Relaxed structures: YOBr on antimonene

In the stack, the two sheets are strained by up to about 3% to share a cell.

The stack (Br30O30Sb30Y30), relaxed in r2SCAN+rVV10:
120
Lattice="12.1447 0 0 -6.0724 17.8726 0 0 0 24.9753" pbc="T T F"
Sb 2.015 3.575 6.986
Sb 6.074 3.566 7
Sb 10.112 3.569 7
Sb -0.009 7.148 7.002
Sb 4.049 7.143 7.009
Sb 8.093 7.142 7.013
Sb -2.025 10.719 7.011
Sb 2.03 10.717 7.011
Sb 6.076 10.715 7.019
Sb -4.049 14.293 7.006
Sb 0.009 14.29 6.998
Sb 4.058 14.287 7.01
Sb -2.024 17.869 6.985
Sb 2.033 17.861 6.999
Sb 6.067 17.867 6.998
Sb 2.023 1.206 8.608
Sb 6.075 1.188 8.615
Sb 10.121 1.203 8.63
Sb -0.01 4.776 8.621
Sb 4.04 4.761 8.619
Sb 8.093 4.769 8.636
Sb -2.029 8.35 8.639
Sb 2.017 8.34 8.632
Sb 6.071 8.342 8.644
Sb -4.044 11.928 8.642
Sb 0.004 11.923 8.632
Sb 4.053 11.919 8.644
Sb -2.016 15.503 8.616
Sb 2.033 15.491 8.629
Sb 6.078 15.505 8.635
Br 2.134 0.756 12.412
Br 5.768 1.972 12.403
Br 9.423 3.149 12.379
Br 0.934 4.331 12.397
Br 4.567 5.546 12.401
Br 8.206 6.727 12.379
Br -0.288 7.909 12.381
Br 3.353 9.114 12.386
Br 6.988 10.296 12.381
Br -1.521 11.484 12.383
Br 2.126 12.685 12.378
Br 5.772 13.865 12.384
Br -2.737 15.057 12.403
Br 0.903 16.265 12.389
Br 4.561 17.441 12.382
Y 8.205 0.766 14.047
Y -0.297 1.957 14.048
Y 6.99 4.342 14.046
Y -1.513 5.533 14.045
Y 2.132 6.724 14.047
Y 5.776 7.916 14.044
Y -2.727 9.107 14.043
Y 0.918 10.298 14.044
Y 4.561 11.489 14.043
Y -3.942 12.679 14.045
Y -0.298 13.871 14.046
Y 3.347 15.062 14.044
Y -5.155 16.253 14.048
Y -1.512 17.446 14.05
Y 3.346 3.149 14.051
O 0.309 0.169 15.195
O 6.383 0.171 15.177
O 3.954 1.361 15.197
O 10.026 1.361 15.174
O 1.523 2.552 15.179
O 7.598 2.554 15.194
O -0.905 3.745 15.193
O 5.169 3.746 15.178
O 2.738 4.937 15.197
O 8.811 4.936 15.175
O 0.31 6.128 15.175
O 6.384 6.129 15.195
O -2.119 7.319 15.192
O 3.953 7.32 15.177
O 1.525 8.512 15.193
O 7.597 8.512 15.174
O -0.904 9.702 15.173
O 5.168 9.703 15.195
O -3.333 10.894 15.194
O 2.738 10.895 15.174
O 0.31 12.084 15.193
O 6.382 12.084 15.174
O -2.119 13.275 15.176
O 3.953 13.276 15.193
O -4.549 14.466 15.196
O 1.524 14.468 15.174
O -0.904 15.659 15.196
O 5.166 15.658 15.175
O -3.333 16.849 15.179
O 2.739 16.851 15.192
Y 2.132 0.765 16.325
Y 5.776 1.958 16.325
Y 9.419 3.149 16.324
Y 0.917 4.341 16.325
Y 4.561 5.533 16.325
Y 8.204 6.724 16.324
Y -0.297 7.915 16.323
Y 3.347 9.107 16.324
Y 6.989 10.298 16.324
Y -1.512 11.489 16.324
Y 2.132 12.681 16.323
Y 5.775 13.871 16.324
Y -2.727 15.062 16.325
Y 0.917 16.255 16.324
Y 4.561 17.446 16.324
Br 8.205 0.766 17.984
Br -0.297 1.958 17.983
Br 3.346 3.149 17.985
Br 6.99 4.34 17.984
Br -1.512 5.532 17.983
Br 2.132 6.723 17.984
Br 5.776 7.915 17.985
Br -2.725 9.105 17.983
Br 0.917 10.298 17.985
Br 4.559 11.49 17.984
Br -3.94 12.68 17.983
Br -0.296 13.872 17.983
Br 3.345 15.064 17.985
Br -5.156 16.255 17.983
Br -1.511 17.446 17.984
